Relaxed structures: BiY on amorphous SiO2

The learned potential PET-MAD made the oxide and the electrode by melting and quenching. DFT then relaxed the atoms toward forces of 0.1 eV/Å.

A periodic stack of oxide and electrode (Bi18O68Si34Y17), relaxed in r2SCAN:
137
Lattice="10.5 0 0 0 10.5 0 0 0 25.7828" pbc="T T T"
Si 2.091 7.531 0.155
O 6.361 7.839 0.172
O 8.838 8.992 0.2
O 3.858 1.852 0.341
Si 4.923 8.656 0.251
O 1.639 5.994 0.438
O 8.221 3.311 0.66
Si 7.765 8.101 0.989
Si 2.704 2.705 1.078
O 6.346 1.473 1.151
O 1.705 8.543 1.363
O 8.599 6.803 1.575
Si 7.659 2.199 1.762
O 4.593 8.963 1.804
O 1.663 1.771 1.891
O 8.753 1.05 2.148
O 3.37 3.741 2.148
O 7.252 8.875 2.309
Si 1.433 9.038 2.896
Si 5.745 9.012 2.896
O 10.344 9.486 2.934
Si 8.863 6.385 3.108
O 7.204 2.843 3.201
Si 9.43 0.268 3.42
Si 1.587 1.386 3.466
O 2.207 10.361 3.479
O 10.074 5.334 3.58
O 7.48 5.796 3.734
O 5.745 10.414 3.67
Si 3.395 3.761 3.775
O 1.989 7.781 3.783
O 5.457 7.763 3.862
O 0.058 1.3 4.021
O 2.382 2.563 4.271
O 4.86 3.358 4.307
O 3.03 5.268 4.287
O 9.387 7.459 4.284
O 8.28 10.386 4.535
Si 6.37 2.891 4.604
Si 2.55 6.715 4.877
Si 10.168 6.195 5.027
Si 6.7 10.494 4.987
Si 7.411 5.548 5.338
O 6.457 1.516 5.483
Si 5.39 7.779 5.472
O 7.014 4.012 5.602
O 1.129 6.357 5.687
O 3.796 7.386 5.745
O 6.088 9.236 5.902
O 8.955 5.605 6.029
O 6.369 6.587 6.011
Bi 0.257 2.365 8.354
Y 8.456 4.659 8.48
Bi 5.5 4.185 9.083
Bi 8.688 7.565 9.126
Bi 1.535 10.207 9.083
Y 2.621 3.853 10.084
Y 9.133 10.391 10.301
Y 5.788 7.077 10.403
Bi 2.599 6.843 10.866
Bi 9.518 3.329 11.066
Bi 6.016 10.197 11.124
Y 6.291 2.817 11.797
Y 9.999 6.573 11.927
Y 2.895 9.788 11.988
Bi 3.155 2.507 12.727
Bi 10.198 9.555 13.029
Bi 6.841 5.96 13.057
Y 0.069 2.188 13.845
Y 3.585 5.768 13.871
Y 6.99 9.131 13.893
Bi 0.411 5.341 14.63
Bi 7.347 1.808 14.789
Bi 3.938 8.811 14.96
Y 4.095 1.484 15.416
Y 7.789 4.861 15.818
Y 0.854 8.518 15.791
Bi 4.612 4.339 16.506
Bi 1.137 1.139 16.598
Bi 7.984 8.313 16.792
Y 8.682 1.133 17.436
Y 1.508 4.185 17.404
Y 5.059 7.176 17.917
Bi 1.879 7.116 18.392
Bi 9.023 3.953 18.641
Y 9.499 6.911 18.958
O 3.261 0.124 19.111
Si 4.282 9.357 19.535
O 7.704 0.651 19.791
O 9.655 9.139 19.925
O 2.812 2.567 20.016
O 4.424 4.661 20.017
O 5.688 6.877 19.96
Si 2.654 0.976 20.32
O 5.462 10.33 20.291
O 5.485 2.436 20.439
O 1.12 0.508 20.545
Si 6.312 1.103 20.683
Si 4.108 3.265 20.733
Si 8.349 9.906 20.662
Si 5.123 5.796 20.964
O 3.576 8.832 21.009
Si 0.171 9.858 21.079
O 7.354 8.774 21.218
O 3.467 0.784 21.744
O 9.364 0.078 21.759
O 6.263 5.06 21.966
O 3.885 6.151 22.024
O 0.772 8.746 22.069
O 6.978 1.19 22.18
O 3.721 3.553 22.292
Si 3.829 9.772 22.296
Si 6.695 8.607 22.724
O 5.343 9.507 22.872
Si 3.575 4.966 23.108
O 6.271 7.168 23.251
Si 6.268 5.575 23.534
O 2.73 9.633 23.512
O 8.023 8.926 23.583
Si 1.211 9.083 23.609
Si 7.331 1.713 23.681
O 8.295 3.013 23.739
O 2.103 5.081 23.792
O 4.834 5.084 24.173
O 0.008 10.012 24.21
O 5.896 1.954 24.41
O 8.161 0.697 24.636
O 7.488 5.218 24.568
O 1.238 7.82 24.589
Si 8.935 9.794 24.576
Si 8.563 4.04 24.983
O 10.106 4.621 24.971
Si 1.237 4.806 25.158
O 5.118 10.142 25.42
O 3.675 7.748 25.55
Si 5.289 1.232 25.733
O 1.816 3.433 25.749

A periodic stack of oxide and electrode (Bi18O68Si34Y17), relaxed in r2SCAN:
137
Lattice="10.5 0 0 0 10.5 0 0 0 26.4618" pbc="T T T"
O 3.944 0.355 0.092
O 1.525 6.074 0.193
O 2.976 3.897 0.676
O 5.712 9.044 0.913
Si 7.113 8.266 1.005
O 8.294 9.341 1.24
O 10.427 7.931 1.301
Si 4.615 10.135 1.349
Si 0.813 6.603 1.557
O 3.399 9.27 1.994
O 10.491 0.047 2.079
O 2.061 1.737 2.072
Si 2.819 3.191 2.144
O 10.407 5.372 2.129
Si 9.674 9.156 2.07
O 7.04 7.189 2.243
O 5.341 0.759 2.259
O 1.928 7.1 2.637
Si 0.702 1.271 2.863
O 10.303 2.652 2.91
O 4.229 2.987 2.888
O 4.51 7.002 2.896
Si 3.218 7.988 2.959
O 1.929 4.138 3.11
Si 0.308 4.19 3.192
Si 5.963 7.459 3.418
Si 5.028 1.727 3.521
O 9.294 8.742 3.579
O 6.005 9.096 3.796
O 6.276 2.333 4.341
O 1.06 0.708 4.351
O 3.168 8.65 4.437
O 4.112 0.794 4.512
O 10.305 4.661 4.631
O 7.667 4.617 4.779
O 6.237 7.105 5.01
Si 9.254 8.482 5.172
Si 3.74 9.919 5.241
Si 9.023 5.287 5.407
O 9.161 6.89 5.386
Si 6.351 8.724 5.379
Si 6.963 3.289 5.49
O 7.853 9.129 5.792
O 0.07 9.176 5.793
Si 0.939 0.063 5.856
O 8.234 2.449 6.133
O 5.061 9.423 6.185
O 2.543 10.195 6.325
O 6.02 3.696 6.711
O 0.363 1.06 6.914
O 9.15 4.739 6.933
Si 9.171 3.133 7.306
Y 3.868 9.744 8.441
Y 5.792 4.187 8.749
Y 0.454 1.696 8.94
Bi 7.216 6.919 9.159
Bi 3.284 2.477 9.252
Bi 0.366 6.546 9.31
Bi 3.863 6.778 9.287
Bi 1.18 9.419 10.079
Y 8.683 9.26 10.435
Bi 5.938 0.077 10.616
Bi 8.72 2.195 10.919
Y 2.41 4.728 11.219
Y 8.711 5.294 11.486
Y 3.249 0.477 11.809
Y 5.453 7.786 12.019
Bi 5.618 4.782 12.355
Y 6.431 1.952 13.259
Y 0.004 0.535 13.436
Bi 8.785 8.334 13.386
Bi 2.697 8.483 13.685
Bi 2.597 2.602 13.761
Bi 0.354 5.4 13.785
Bi 8.92 2.904 14.791
Y 3.58 5.415 14.812
Y 7.391 5.619 14.923
Bi 5.359 8.124 15.474
Y 3.773 0.479 15.67
Y 0.459 7.736 15.931
Y 7.945 10.1 15.969
Bi 5.624 3.008 16.365
Y 0.856 3.322 16.549
Bi 0.662 0.183 16.695
Bi 8.094 7.351 17.467
Bi 2.331 5.901 17.689
Y 5.377 5.783 17.876
O 0.324 3.113 18.955
O 2.605 2.077 19.875
O 5.093 0.905 20.125
Si 1.002 2.01 20.07
O 8.692 4.231 20.13
O 6.158 5.611 20.139
O 0.512 0.484 20.245
Si 10.312 4.104 20.247
O 0.217 8.225 20.368
Si 4.027 2.085 20.613
O 4.679 3.556 20.665
O 0.36 5.56 20.73
Si 7.692 5.316 20.803
O 8.53 6.662 21.048
Si 10.147 6.943 21.198
Si 0.41 9.65 21.16
O 0.438 2.985 21.274
Si 5.423 4.757 21.426
Si 5.066 0.273 21.651
O 4.387 9.314 21.828
O 3.958 1.435 22.126
O 6.924 4.567 22.075
O 1.748 9.531 22.083
O 9.552 9.723 22.08
O 6.455 0.389 22.468
O 4.409 5.434 22.452
O 10.32 7.368 22.79
Si 3.105 9.072 22.828
O 3.068 7.512 23.262
Si 9.405 8.638 23.307
O 7.947 7.973 23.549
O 0.143 1.629 23.659
Si 4.071 6.344 23.768
Si 6.571 0.483 24.1
O 5.482 7.01 24.236
O 3.379 9.939 24.158
O 8.056 1.018 24.513
O 5.282 1.347 24.595
Si 6.734 7.961 24.625
O 9.838 9.584 24.576
Si 9.664 0.725 24.664
O 6.29 9.513 24.716
O 2.584 1.789 24.891
Si 1.03 2.225 24.945
O 3.354 5.416 24.9
Si 3.805 0.746 25.014
O 1.153 3.83 25.23
O 10.478 1.393 25.959
Si 2.265 4.798 25.967
O 7.301 7.481 26.064

A periodic stack of oxide and electrode (Bi18O68Si34Y17), relaxed in r2SCAN:
137
Lattice="10.5 0 0 0 10.5 0 0 0 26.3215" pbc="T T T"
Si 3.109 5.311 0.162
O 0.75 2.082 0.274
Si 1.746 9.549 0.318
O 1.542 5.508 0.585
Si 0.444 6.71 0.576
O 1.226 8.1 0.745
O 3.901 4.474 1.326
O 6.443 8.138 1.346
Si 3.932 2.841 1.489
O 1.657 0.035 1.598
Si 1.218 1.597 1.762
O 9.859 6.682 1.773
O 2.521 2.447 2.189
O 5.13 2.162 2.316
O 6.959 0.148 2.353
Si 6.864 9.025 2.638
O 0.009 1.791 2.833
O 8.354 8.489 3.121
Si 6.261 1.391 3.175
Si 9.46 7.282 3.22
O 5.557 8.813 3.619
O 7.205 2.588 3.726
O 8.754 6.096 4.046
O 0.405 7.553 4.017
O 3.26 0.092 4.096
O 10.365 3.984 4.334
Si 10.405 2.352 4.367
O 5.701 0.649 4.516
Si 4.691 9.866 4.526
O 4.604 4.367 4.873
O 1.3 1.881 5.008
O 2.372 5.785 5.043
Si 9.427 5.074 5.092
O 9.075 1.909 5.238
Si 2.584 0.982 5.32
Si 7.679 2.814 5.277
Si 1.151 6.84 5.291
O 8.187 4.29 5.737
O 3.767 1.936 5.875
Si 3.753 5.392 5.861
O 4.253 9.096 5.88
Si 4.764 3.174 6.033
O 10.437 5.993 6.047
O 6.311 2.688 6.189
O 1.677 7.901 6.399
O 2.117 10.428 6.441
O 4.203 6.63 6.736
Si 2.879 9.026 6.802
O 4.006 4.194 7.131
Bi 7.53 7.096 8.187
Y 0.156 6.928 8.551
Y 4.678 5.899 8.736
Bi 6.611 10.202 8.661
Bi 10.348 3.789 8.825
Bi 9.899 9.817 9.105
Bi 3.041 8.997 9.34
Bi 6.016 2.999 9.821
Y 8.779 1.587 10.582
Y 8.096 5.112 10.607
Y 4.409 0.812 11.11
Y 7.456 8.532 11.09
Y 1.178 4.352 11.46
Bi 5.326 6.224 11.904
Bi 10.225 7.097 11.967
Y 2.692 7.887 12.157
Bi 1.417 0.467 12.382
Bi 9.257 3.191 13.173
Bi 3.249 3.161 13.337
Y 6.236 3.488 13.271
Bi 6.618 0.131 13.368
Y 9.783 9.528 14.024
Y 5.884 7.68 14.609
Y 9.213 5.801 14.683
Y 3.756 0.41 14.767
Y 0.83 2.356 15.347
Bi 2.795 7.943 15.316
Y 3.422 4.72 16.017
Bi 6.467 5.102 16.084
Bi 8.951 0.811 16.742
Bi 8.259 8.208 16.659
Bi 0.461 4.899 17.011
Bi 3.336 1.883 17.396
Y 6.32 2.434 17.526
Y 0.658 7.813 17.558
Si 9.814 0.843 19.26
O 0.096 2.269 19.539
O 6.783 2.49 19.523
O 0.327 10.029 19.631
O 0.709 7.449 19.973
O 1.234 4.689 20.291
O 8.613 0.79 20.378
O 6.029 0.126 20.456
Si 7.099 1.379 20.61
Si 0.489 3.272 20.721
Si 0.401 8.902 20.801
Si 1.202 6.162 20.961
O 4.282 8.741 21.441
O 2.643 6.653 21.524
O 9.466 8.801 21.481
O 9.704 3.757 21.637
O 1.464 2.446 21.733
Si 5.542 9.724 21.711
O 1.649 9.03 21.834
O 6.839 8.841 22.142
O 6.95 1.904 22.161
O 0.103 6.15 22.157
Si 2.982 8.119 22.178
Si 8.37 8.868 22.658
O 5.067 0.257 22.885
Si 10.058 4.778 22.865
Si 1.31 2.611 23.334
Si 5.962 1.529 23.39
O 8.625 10.2 23.535
O 0.847 4.145 23.635
O 8.577 7.586 23.576
O 3.237 7.971 23.77
O 5.111 2.812 23.883
O 8.85 5.072 23.893
O 0.153 1.683 23.955
O 2.652 2.175 24.075
O 6.708 1.019 24.731
Si 8.745 6.481 24.711
Si 3.828 2.939 24.857
Si 8.007 0.118 24.979
O 3.356 4.465 25.114
O 5.487 8.291 25.148
Si 3.893 8.094 25.256
Si 0.085 1.127 25.462
O 10.137 6.671 25.503
O 0.8 10.173 25.485
O 7.484 6.629 25.722
O 9.033 0.999 25.84
O 7.785 9.266 25.816
O 3.24 9.354 26.04
Si 6.773 8.05 26.096
O 3.696 6.774 26.171
O 4.047 2.238 26.3

A periodic stack of oxide and electrode (Bi18O68Si34Y17), relaxed in r2SCAN:
137
Lattice="10.5 0 0 0 10.5 0 0 0 25.4509" pbc="T T T"
O 3.494 9.102 0.054
O 6.428 5.395 0.225
Si 7.689 4.379 0.308
Si 4.89 5.789 0.568
O 3.025 2.525 0.741
O 0.445 3.2 0.835
O 9.041 5.091 0.845
O 8.795 9.716 1.247
O 7.409 3.141 1.331
O 1.077 5.674 1.45
O 4.75 7.157 1.423
Si 10.397 4.558 1.545
Si 3.743 8.414 1.512
O 4.353 4.635 1.55
Si 3.869 3.164 1.948
O 2.32 7.938 2.119
O 5.158 2.214 2.194
O 10.145 7.693 2.182
Si 1.076 6.972 2.431
O 4.448 9.54 2.424
Si 9.451 9.085 2.587
Si 6.66 2.605 2.665
O 10.084 4.38 3.139
O 2.88 3.327 3.212
O 0.143 9.909 3.308
O 7.525 1.431 3.434
O 8.242 8.981 3.662
O 6.449 3.785 3.795
O 0.782 1.781 3.922
O 1.053 6.42 3.965
Si 4.689 9.733 3.996
O 7.459 6.512 4.13
O 5.113 0.744 4.411
Si 1.956 2.79 4.413
Si 0.229 5.104 4.46
O 5.785 8.655 4.527
Si 0.299 0.388 4.59
Si 7.272 8.076 4.555
O 3.261 9.589 4.737
Si 7.994 1.258 5.02
O 1.254 4.056 5.143
O 9.348 0.485 5.253
O 2.882 1.873 5.349
Si 6.753 3.62 5.367
O 8.133 2.795 5.532
O 9.551 5.528 5.503
Si 8.056 6.103 5.623
Si 2.848 0.29 5.778
O 1.253 10.469 5.849
O 6.926 0.535 6.04
Si 5.394 1.115 6.003
O 7.881 7.702 6.122
O 5.574 2.773 6.151
O 6.955 5.008 6.181
O 4.169 0.367 6.784
Y 5.705 4.187 8.46
Bi 5.008 7.369 8.459
Bi 2.685 3.227 8.618
Y 7.967 8.312 8.658
Bi 8.302 0.767 9.518
Y 2.519 6.096 9.517
Y 10.365 2.985 9.607
Bi 8.395 5.311 9.617
Bi 5.31 1.448 9.765
Bi 0.437 8.276 9.805
Y 3.952 9.273 10.765
Y 6.046 6.311 11.467
Y 3.27 3.052 11.856
Y 9.831 10.059 12.124
Y 10.193 6.078 12.206
Y 7.255 2.314 12.342
Bi 3.126 6.435 12.537
Bi 6.734 9.216 12.464
Bi 0.205 2.902 12.552
Bi 2.401 0.02 12.969
Bi 7.657 5.039 13.815
Bi 4.907 2.319 14.64
Y 1.287 8.239 14.682
Bi 9.267 0.748 14.991
Y 4.808 5.262 15.007
Y 4.784 9.765 14.984
Y 8.055 7.797 15.072
Y 1.818 1.946 15.281
Bi 1.367 5.176 15.388
Bi 5.501 7.375 17.012
Bi 7.135 10.275 16.98
Bi 2.578 10.125 17.21
Bi 10.034 6.789 17.374
Y 10.146 9.834 17.678
Y 2.617 7.04 17.894
O 4.998 4.343 18.446
O 2.606 2.721 19.405
O 7.502 3.639 19.473
O 10.324 3.679 19.477
Si 3.767 3.9 19.469
O 2.475 5.042 19.552
Si 6.094 4.437 19.729
Si 1.399 3.752 19.923
O 9.047 1.504 20.124
Si 8.903 3.141 20.147
O 10.345 9.654 20.112
O 6.442 5.907 20.344
O 8.592 7.429 20.477
O 4.879 3.797 20.702
Si 9.713 0.403 21.078
Si 9.6 8.503 21.103
Si 7.349 6.802 21.335
O 1.31 3.549 21.53
O 8.746 3.504 21.712
O 8.812 9.773 21.86
O 6.686 8.095 22.055
O 0.212 1.046 22.169
O 0.062 7.749 22.161
O 2.368 5.647 22.475
O 7.904 5.867 22.535
Si 1.301 4.483 22.833
Si 8.739 4.548 22.94
O 3.416 7.922 23.092
O 10.287 4.956 23.175
O 5.109 9.936 23.274
Si 6.429 8.925 23.418
O 1.204 9.556 23.602
Si 0.536 0.517 23.684
Si 2.834 6.554 23.717
Si 0.471 8.113 23.706
Si 4.269 8.821 24.123
O 1.9 3.91 24.206
O 8.052 3.882 24.246
O 7.519 9.689 24.291
O 1.43 7.029 24.412
O 1.538 1.454 24.467
O 5.633 7.931 24.452
O 9.697 0.456 24.577
O 9.666 8.287 24.639
O 3.88 5.869 24.736
Si 8.902 9.65 25.088
Si 1.702 2.786 25.335

A periodic stack of oxide and electrode (Bi18O68Si34Y17), relaxed in r2SCAN:
137
Lattice="10.5 0 0 0 10.5 0 0 0 26.1665" pbc="T T T"
Si 0.613 5.879 0.159
O 1.245 1.592 0.368
Si 0.308 2.934 0.55
O 4.538 7.881 0.645
O 7.102 9.68 0.598
O 0.831 4.425 0.859
O 0.778 9.52 0.87
O 0.152 6.968 1.266
Si 5.504 4.944 1.364
O 6.754 6.046 1.51
O 4.026 5.562 1.621
O 9.724 2.653 1.73
Si 3.85 7.168 1.913
Si 0.86 8.277 1.922
Si 7.385 9.981 2.147
O 2.382 7.777 2.171
O 8.939 10.39 2.329
O 6.449 0.771 2.551
O 6.085 4.117 2.681
Si 7.235 5.308 2.919
O 8.741 4.758 2.985
O 7.087 8.683 3.084
Si 9.446 3.316 3.19
O 4.694 7.454 3.238
O 0.153 8.76 3.312
Si 9.878 10.168 3.646
O 0.549 0.784 3.891
Si 5.655 0.919 3.935
O 0.344 3.397 4.025
Si 6.102 7.722 3.962
O 4.319 1.83 4.128
O 8.482 2.392 4.091
O 6.956 6.333 4.127
O 5.159 9.909 4.257
Si 0.646 2.064 4.92
O 8.827 10.358 4.896
O 6.605 1.398 5.195
Si 8.415 1.397 5.424
Si 3.528 1.485 5.522
O 5.619 7.975 5.536
O 2.109 2.226 5.584
O 3.298 10.384 5.696
Si 4.684 9.433 5.791
O 9.994 1.836 6.057
O 5.913 10.087 6.747
O 4.512 1.856 6.815
O 7.844 1.517 7.034
Si 6.133 1.207 7.101
Bi 0.291 6.334 7.378
Y 6.302 7.941 7.741
Bi 6.059 4.834 8.016
Bi 3.523 8.952 8.359
Y 3.138 5.904 8.498
Bi 8.958 8.931 8.523
Y 9.372 1.496 8.729
Bi 1.018 3.673 8.761
Y 3.37 1.707 9.179
Y 8.872 5.659 9.632
Bi 6.234 1.054 9.893
Y 1.051 8.54 9.907
Y 5.79 4.194 10.97
Bi 1.142 0.704 11.365
Y 8.371 9.877 11.643
Bi 8.68 2.954 11.674
Bi 3.012 6.727 11.667
Y 4.402 9.725 11.948
Y 1.241 4.066 11.965
Bi 6.467 7.096 12.05
Bi 10.136 7.076 12.187
Bi 3.942 2.534 12.743
Y 8.327 5.189 13.835
Y 6.705 1.802 13.989
Y 4.081 5.514 14.318
Y 1.841 1.007 14.469
Bi 9.395 0.026 14.711
Y 6.442 8.735 14.917
Y 0.478 7.351 15.143
Bi 3.344 8.794 15.119
Bi 1.027 4.207 15.192
Bi 6.335 4.371 16.198
Bi 8.237 6.915 16.645
Y 9.017 2.981 16.688
Bi 7.244 0.48 16.91
O 8.921 4.02 18.854
O 0.808 2.712 19.248
O 0.744 5.474 19.259
Si 10.469 4.073 19.552
O 1.974 0.289 20.243
O 1.961 7.941 20.293
Si 8.254 4.418 20.402
Si 1.065 1.644 20.494
O 8.16 6.021 20.547
Si 1.402 6.387 20.493
O 10.063 0.927 20.629
O 9.064 8.483 20.571
O 6.916 3.701 20.932
O 9.727 3.989 21.039
O 2.541 5.333 20.995
Si 1.834 9.385 21.112
Si 9.514 9.954 21.187
Si 9.113 7.057 21.384
O 0.152 6.557 21.488
O 1.812 2.7 21.58
O 4.325 3.493 21.771
Si 2.784 4.017 21.95
O 0.395 9.457 21.902
O 8.108 10.313 21.867
Si 5.887 3.201 22.133
O 6.207 1.617 22.37
O 2.849 9.547 22.356
O 8.624 6.982 22.927
Si 7.492 0.813 22.951
O 8.69 1.851 23.336
O 2.521 4.73 23.419
O 6.205 3.968 23.505
O 1.927 7.504 23.589
Si 2.354 9.084 23.842
Si 2.655 6.162 24.213
O 7.196 10.453 24.282
O 4.218 6.55 24.424
Si 8.724 6.671 24.523
O 1.281 10.088 24.561
O 6.128 8.203 24.764
O 3.657 9.124 24.778
Si 8.971 2.061 24.916
O 7.632 5.541 24.933
Si 6.799 4.155 24.995
O 10.114 6.025 25.056
O 10.149 3.107 25.23
Si 4.635 7.916 25.213
O 8.595 8.162 25.187
Si 7.316 9.164 25.266
O 7.623 2.813 25.454
O 9.548 0.643 25.561
O 2.088 6.126 25.721
Si 0.605 0.187 25.933
O 5.589 4.257 26.077

A periodic stack of oxide and electrode (Bi18O68Si34Y17), relaxed in r2SCAN:
137
Lattice="10.5 0 0 0 10.5 0 0 0 24.2768" pbc="T T T"
Si 6.631 5.149 0.281
O 9.019 2.947 0.438
Si 3.848 6.274 0.397
O 3.004 4.911 0.736
O 5.444 10.008 0.698
Si 4.131 0.487 0.823
O 5.373 5.987 0.786
Si 0.347 7.44 0.9
O 8 10.211 0.858
O 0.658 5.853 0.998
O 9.222 7.542 0.977
O 2.851 10.08 1.211
O 0.95 3.167 1.271
O 3.395 7.492 1.334
Si 1.602 4.654 1.508
O 7.756 5.253 1.455
Si 9.957 2.646 1.721
O 4.244 1.629 1.981
Si 8.417 6.603 2.028
O 1.097 8.306 2.078
Si 2.676 8.727 2.055
O 9.826 1.062 2.172
Si 8.338 0.347 2.308
O 7.415 1.632 2.63
O 7.231 7.424 2.755
O 9.448 3.586 2.941
O 1.73 4.73 3.125
O 9.569 6.347 3.131
O 5.684 3.503 3.285
Si 4.498 2.328 3.432
O 3.421 9.044 3.496
O 8.024 9.776 3.525
Si 6.783 2.413 3.893
O 3.531 6.567 3.993
O 3.112 2.759 4.143
Si 7.366 8.366 4.054
O 5.526 1.452 4.417
Si 1.921 3.813 4.456
Si 4.192 8.002 4.483
Si 9.476 3.625 4.56
O 5.791 8.338 4.629
Si 9.727 6.582 4.709
O 7.984 2.92 4.916
O 0.508 3.088 4.868
O 0.791 7.024 4.996
O 8.539 7.709 5.086
Si 2.35 6.512 5.177
O 9.38 5.09 5.289
O 2.27 4.945 5.595
O 3.274 7.769 5.945
Bi 2.587 0.853 7.708
Bi 9.774 1.25 7.69
Bi 4.353 3.623 7.872
Y 7.333 3.213 7.972
Y 8.996 8.706 8.065
Bi 6.309 0.179 8.216
Bi 6.517 6.678 8.329
Y 3.54 8.397 8.257
Bi 0.707 6.663 8.81
Y 1.399 3.545 9.197
Y 4.553 1.518 10.476
Y 4.89 5.296 10.557
Y 8.782 0.652 10.655
Y 8.754 6.078 10.833
Y 6.433 8.688 10.848
Bi 1.43 0.75 10.878
Bi 7.422 3.353 11.076
Bi 3.488 8.248 11.352
Y 0.519 8.373 11.662
Bi 2.794 3.838 12.165
Y 10.287 3.284 12.593
Bi 6.245 0.526 12.952
Bi 6.477 6.342 13.134
Bi 10.435 0.371 13.696
Y 5.406 3.497 13.742
Bi 0.023 6.153 13.744
Y 3.162 0.064 13.879
Y 3.383 6.744 14.097
Y 8.092 8.744 14.102
Bi 5.018 9.11 16.041
Bi 3.702 4.363 16.187
Bi 2.007 8.844 16.244
Bi 8.912 7.798 16.847
Y 1.086 6.047 16.902
Y 6.039 6.429 16.871
O 7.586 10.444 18.304
O 9.496 1.674 18.675
O 1.859 1.862 18.839
Si 7.333 8.83 18.892
O 6.54 7.103 18.95
O 4.544 2.464 19.123
Si 8.012 1.19 19.222
O 7.121 2.557 19.186
O 1.432 5.839 19.299
Si 0.348 1.954 19.476
O 5.757 4.788 19.707
Si 3.138 2.159 19.83
Si 5.801 3.163 19.88
O 0.207 3.51 20.041
O 6.125 9.405 20.064
Si 6.46 6.159 20.273
O 8.354 8.681 20.28
Si 1.428 4.497 20.393
O 2.74 3.588 20.545
O 0.4 0.841 20.623
Si 1.707 6.857 20.644
O 3.231 7.323 20.605
O 7.933 0.702 20.807
O 7.913 5.685 20.842
O 3.384 1.005 20.936
O 0.793 8.103 21.056
Si 7.349 9.686 21.118
O 5.635 6.968 21.417
O 5.632 2.842 21.483
O 1.42 5.562 21.626
Si 4.226 7.635 21.858
Si 0.341 0.601 22.194
O 4.069 9.226 22.215
Si 3.316 0.175 22.318
O 8.027 2.973 22.287
Si 8.57 5.847 22.316
O 9.242 7.277 22.43
Si 10.421 8.328 22.423
O 9.854 9.852 22.514
O 1.755 0.016 22.685
O 7.031 9.434 22.713
O 10.487 2.046 22.835
Si 6.531 2.702 22.815
O 9.675 4.72 22.777
Si 9.364 3.167 23.147
O 3.729 6.764 23.139
O 7.32 5.882 23.316
O 6.559 1.288 23.532
O 3.887 1.04 23.586
O 0.825 8.018 23.744
O 6.129 3.715 24.022
Si 6.778 10.304 24.066

A periodic stack of oxide and electrode (Bi18O68Si34Y17), relaxed in r2SCAN:
137
Lattice="10.5 0 0 0 10.5 0 0 0 25.9328" pbc="T T T"
O 6.84 7.601 0.203
O 5.428 5.319 0.343
Si 3.497 8.473 0.52
Si 5.302 3.787 0.851
O 9.424 4.009 0.971
Si 0.281 4.906 1.03
O 6.801 3.255 1.095
Si 5.876 6.685 1.101
O 7.397 10.03 1.203
O 1.64 4.072 1.316
O 4.536 7.556 1.36
O 2.981 9.654 1.479
Si 8.248 3.268 1.817
O 2.445 1.698 1.923
O 8.721 1.738 1.982
O 4.232 3.728 2.075
O 0.051 5.974 2.22
Si 2.674 3.261 2.255
Si 8.127 0.299 2.419
O 6.712 6.249 2.423
Si 2.642 0.245 2.607
O 9.322 9.833 2.879
O 7.966 4.023 3.233
O 1.341 10.27 3.409
O 7.08 0.578 3.612
O 3.833 0.434 3.686
Si 7.429 5.493 3.67
O 2.353 3.58 3.803
Si 10.345 6.412 3.761
O 0.301 7.935 3.91
Si 0.022 9.504 3.899
O 8.768 6.271 4.168
O 4.868 7.6 4.28
O 0.876 5.585 4.697
O 6.248 5.374 4.81
O 0.134 1.98 4.911
Si 2.121 4.619 5.016
Si 6.832 0.467 5.21
Si 4.914 6.219 5.174
Si 3.947 0.597 5.295
O 3.539 5.396 5.268
O 10.089 9.949 5.395
O 6.569 9.361 5.473
O 5.432 1.238 5.559
Si 5.169 8.562 5.593
Si 9.767 0.954 5.905
O 2.689 1.373 5.919
O 3.969 9.582 5.907
O 8.149 1.092 5.957
Si 1.284 2.165 6.115
O 1.705 3.717 6.302
O 5.098 7.179 6.566
O 0.243 1.407 7.177
Bi 7.972 6.92 8.636
Bi 6.141 10.21 8.824
Y 4.932 7.258 8.95
Bi 2.51 9.146 9.556
Y 0.116 7.237 10.013
Y 7.102 2.149 10.406
Bi 9.031 4.475 10.384
Bi 1.782 4.457 10.511
Bi 8.559 9.751 10.694
Bi 5.082 4.663 10.756
Y 0.871 0.302 11.545
Y 4.695 10.094 11.617
Y 7.258 6.828 11.857
Y 3.068 6.971 12.084
Bi 0.1 8.041 13.113
Y 0.088 4.835 13.194
Bi 6.626 1.895 13.334
Bi 3.054 1.489 13.572
Bi 5.401 8.262 13.92
Y 4.733 4.221 13.993
Y 8.275 9.912 14.004
Bi 10.275 1.85 14.157
Bi 7.766 5.338 14.767
Y 2.51 9.033 14.989
Bi 2.306 5.728 15.427
Y 5.149 0.531 15.684
Y 7.95 2.524 16.238
Y 9.74 7.222 16.269
Y 2.053 2.458 16.464
Y 5.392 6.651 16.514
Bi 0.467 10.128 17.098
Bi 5.012 3.35 17.229
Bi 7.66 9.684 17.32
Bi 4.352 9.188 18.047
O 9.62 6.543 18.216
Y 6.076 1.165 19.152
Si 0.909 9.07 19.448
Si 10.303 6.385 19.632
O 1.158 2.274 19.658
O 0.549 4.924 19.697
O 1.009 7.475 19.857
O 2.01 10.119 20.195
O 10.006 9.39 20.299
Si 0.403 3.525 20.429
O 9.341 3.143 20.534
Si 1.685 1.098 20.718
O 9.152 6.426 20.822
O 6.728 2.748 20.988
O 8.36 0.689 21.159
O 2.946 1.879 21.417
Si 8.3 2.272 21.362
O 3.817 7.181 21.394
O 6.674 7.482 21.376
Si 9.709 10.325 21.54
O 0.423 0.894 21.765
O 1.065 3.623 21.925
O 3.503 4.571 21.851
Si 7.933 6.548 21.861
Si 5.236 7.649 22.112
Si 2.612 3.266 22.243
O 7.213 5.124 22.157
Si 6.786 3.627 22.452
Si 3.585 6.029 22.566
O 5.115 9.157 22.667
O 8.14 2.796 22.905
O 9.404 9.565 22.902
O 5.009 6.482 23.292
O 8.498 7.132 23.271
O 5.518 3.383 23.366
O 2.388 6.11 23.648
O 2.968 2.904 23.777
O 4.721 0.905 23.869
Si 9.463 8.287 23.873
O 0.48 7.782 24.002
Si 5.157 9.877 24.11
Si 4.468 2.45 24.189
O 6.665 9.809 24.669
Si 1.438 6.76 24.795
O 4.176 9.149 25.154
O 8.973 8.779 25.336
O 0.523 5.65 25.544
O 4.654 2.763 25.732
O 2.285 7.543 25.929
Si 7.47 9.059 25.854
